Relaxed structures: Im-3m Li(111) on I-4 Ni3P(110)

5 cells of Li(111) on 4 of Ni3P(110), with [1-21] along [001]; the film is strained by +1.8% and +1.5% in the plane and −0.5% along its normal. The learned potential PET-MAD placed the film on the substrate, for up to three pairs of terminations. DFT then relaxed up to 6 Å on each side of the interface, with the rest of the substrate held and the rest of the film rigid, and the same atoms of each slab alone.

The interface (Li60Ni96P32), relaxed in r2SCAN+rVV10:
188
Lattice="8.6339 0 0 4.317 12.5079 0 0 0 35.84" pbc="T T F"
Ni 4.338 2.955 6.728
Ni 8.655 2.955 6.728
Ni 3.353 5.364 6.684
Ni 7.67 5.364 6.684
Ni 6.496 9.209 6.728
Ni 10.813 9.209 6.728
Ni 5.512 11.618 6.684
Ni 9.829 11.618 6.684
P 5.504 4.735 6.855
P 9.821 4.735 6.855
P 7.662 10.989 6.855
P 11.979 10.989 6.855
Ni 3.261 0.662 6.964
Ni 7.578 0.662 6.964
Ni 5.42 6.916 6.964
Ni 9.737 6.916 6.964
P 1.118 1.201 7.278
P 5.435 1.201 7.278
P 3.276 7.455 7.278
P 7.593 7.455 7.278
Ni 2.256 3.033 7.758
Ni 6.572 3.033 7.758
Ni 4.414 9.287 7.758
Ni 8.731 9.287 7.758
Ni 4.301 4.324 8.811
Ni 8.618 4.324 8.811
Ni 2.167 5.586 8.752
Ni 6.484 5.586 8.752
Ni 6.459 10.578 8.811
Ni 10.776 10.578 8.811
Ni 4.325 11.839 8.752
Ni 8.642 11.839 8.752
Ni 4.306 1.933 9.115
Ni 8.623 1.933 9.115
Ni 6.465 8.187 9.115
Ni 10.782 8.187 9.115
Ni 2.145 0.707 9.243
Ni 6.462 0.707 9.243
Ni 4.303 6.961 9.243
Ni 8.62 6.961 9.243
Ni 2.201 3.341 10.143
Ni 6.518 3.341 10.143
Ni 4.359 9.594 10.143
Ni 8.676 9.594 10.143
P 5.311 5.221 10.475
P 9.628 5.221 10.475
P 7.47 11.475 10.475
P 11.787 11.475 10.475
P 1.157 1.642 11.006
P 5.474 1.642 11.006
P 3.316 7.896 11.006
P 7.633 7.896 11.006
Ni 3.159 5.622 11.053
Ni 7.476 5.622 11.053
Ni 5.317 11.876 11.053
Ni 9.634 11.876 11.053
Ni 3.338 1.045 11.43
Ni 7.655 1.045 11.43
Ni 4.296 3.453 11.372
Ni 8.613 3.453 11.372
Ni 5.497 7.299 11.43
Ni 9.814 7.299 11.43
Ni 6.454 9.707 11.372
Ni 10.771 9.707 11.372
Ni 2.149 2.837 12.749
Ni 6.468 2.835 12.744
Ni 5.48 5.226 12.75
Ni 9.809 5.223 12.746
Ni 4.318 9.085 12.747
Ni 8.629 9.085 12.743
Ni 7.649 11.477 12.747
Ni 11.97 11.476 12.744
Ni 0.998 0.673 13.099
Ni 5.308 0.672 13.101
P 7.633 4.641 13.147
Ni 3.16 6.923 13.098
Ni 7.467 6.924 13.103
P 9.796 10.895 13.147
P 3.314 4.645 13.167
P 5.481 10.895 13.15
P 3.163 1.077 13.691
P 7.478 1.081 13.681
P 5.325 7.325 13.7
P 9.639 7.328 13.687
Ni 4.368 2.942 13.997
Ni 8.683 2.955 14.028
Ni 6.537 9.195 13.997
Ni 10.853 9.193 13.985
Ni 4.303 5.627 14.927
Ni 8.624 5.609 14.901
Ni 6.478 11.87 14.914
Ni 10.783 11.87 14.902
Ni 6.434 4.352 15.018
Ni 4.296 10.614 15.021
Ni 8.614 10.607 15.019
Ni 2.131 4.366 15.053
Ni 8.632 0.717 15.441
Ni 2.113 1.996 15.352
Ni 6.422 1.985 15.35
Ni 10.806 6.98 15.447
Ni 8.611 8.229 15.369
Ni 4.311 8.251 15.368
Ni 4.316 0.705 15.472
Ni 6.494 6.981 15.477
Ni 4.373 3.384 16.346
Ni 6.56 9.619 16.344
Ni 10.883 9.614 16.327
Ni 8.694 3.373 16.41
P 7.481 5.212 16.781
P 5.377 11.464 16.8
P 9.668 11.477 16.812
P 3.183 5.209 16.852
P 7.564 1.623 17.222
P 3.288 1.675 17.224
Ni 9.648 5.722 17.248
Ni 11.824 11.925 17.244
Ni 5.334 5.716 17.294
P 5.49 7.905 17.322
P 9.794 7.907 17.292
Ni 7.484 11.981 17.356
Ni 3.315 7.327 17.547
Ni 4.36 9.701 17.508
Ni 8.662 9.698 17.469
Ni 1.103 1.041 17.569
Ni 5.417 1.041 17.638
Ni 2.131 3.44 17.602
Ni 6.476 3.436 17.568
Ni 7.618 7.281 17.634
Li 4.276 3.856 18.754
Li 10.934 9.91 18.791
Li 6.696 9.511 18.897
Li 8.714 2.779 19.011
Li 8.056 5.119 19.133
Li 2.38 5.961 19.344
Li 5.328 11.604 19.281
Li 9.072 11.64 19.299
Li 7.376 0.333 19.442
Li 2.852 1.287 19.549
Li 5.926 6.383 19.686
Li 4.218 8.306 19.722
Li 9.005 8.269 19.717
Li 5.798 2.263 20.085
Li 1.844 3.76 20.649
Li 3.885 10.385 21.521
Li 7.507 11.412 21.488
Li 9.009 1.228 21.596
Li 4.523 4.547 21.577
Li 8.522 6.39 21.652
Li 7.426 3.852 21.972
Li 6.55 8.833 21.981
Li 10.493 12.27 22.08
Li 2.874 7.031 22.174
Li 3.215 1.763 22.38
Li 9.662 9.355 22.831
Li 5.708 6.573 23.267
Li 5.744 2.071 23.45
Li 10.057 4.324 23.362
Li 5.567 11.803 23.484
Li 8.481 1.83 24.367
Li 4.164 4.331 24.367
Li 8.481 6.833 24.367
Li 4.164 9.335 24.367
Li 8.481 11.836 24.367
Li 2.73 1.831 25.235
Li 7.047 4.333 25.235
Li 2.73 6.835 25.235
Li 7.047 9.336 25.235
Li 11.364 11.838 25.235
Li 5.61 1.834 26.357
Li 9.927 4.335 26.357
Li 5.61 6.837 26.357
Li 9.927 9.339 26.357
Li 5.609 11.84 26.357
Li 8.486 1.834 27.396
Li 4.169 4.335 27.396
Li 8.486 6.837 27.396
Li 4.169 9.338 27.396
Li 8.486 11.84 27.396
Li 2.735 1.841 28.044
Li 7.052 4.342 28.044
Li 2.735 6.844 28.044
Li 7.052 9.345 28.044
Li 11.369 11.847 28.044
Li 5.614 1.842 29.337
Li 9.931 4.344 29.337
Li 5.614 6.845 29.337
Li 9.931 9.347 29.337
Li 5.614 11.849 29.337

The strained slab of Im-3m Li(111) alone (Li60), relaxed in r2SCAN+rVV10:
60
Lattice="8.6339 0 0 4.317 12.5079 0 0 0 24" pbc="T T F"
Li 8.499 1.853 6.537
Li 4.131 4.404 6.5
Li 8.449 6.871 6.511
Li 4.143 9.286 6.511
Li 8.506 11.793 6.528
Li 2.767 1.852 7.744
Li 7.007 4.358 7.754
Li 2.677 6.835 7.794
Li 7.008 9.342 7.786
Li 11.395 11.816 7.774
Li 5.629 1.831 8.433
Li 9.889 4.324 8.423
Li 5.567 6.853 8.431
Li 9.894 9.339 8.435
Li 5.629 11.857 8.425
Li 8.484 1.83 9.524
Li 4.149 4.337 9.506
Li 8.452 6.829 9.52
Li 4.145 9.353 9.514
Li 8.495 11.847 9.524
Li 2.722 1.832 10.57
Li 7.028 4.321 10.572
Li 2.71 6.84 10.59
Li 7.032 9.345 10.587
Li 11.356 11.846 10.585
Li 5.589 1.836 11.47
Li 9.911 4.34 11.461
Li 5.596 6.835 11.459
Li 9.912 9.339 11.465
Li 5.6 11.842 11.461
Li 8.475 1.837 12.53
Li 4.158 4.338 12.53
Li 8.475 6.84 12.53
Li 4.158 9.341 12.53
Li 8.475 11.843 12.53
Li 2.723 1.838 13.397
Li 7.04 4.34 13.397
Li 2.723 6.841 13.397
Li 7.04 9.343 13.397
Li 11.357 11.844 13.397
Li 5.603 1.841 14.519
Li 9.92 4.342 14.519
Li 5.603 6.844 14.519
Li 9.92 9.345 14.519
Li 5.603 11.847 14.519
Li 8.48 1.841 15.559
Li 4.163 4.342 15.559
Li 8.48 6.844 15.559
Li 4.163 9.345 15.559
Li 8.48 11.847 15.559
Li 2.728 1.847 16.207
Li 7.045 4.349 16.207
Li 2.728 6.851 16.207
Li 7.045 9.352 16.207
Li 11.362 11.854 16.207
Li 5.607 1.849 17.5
Li 9.924 4.351 17.5
Li 5.607 6.852 17.5
Li 9.924 9.354 17.5
Li 5.607 11.855 17.5
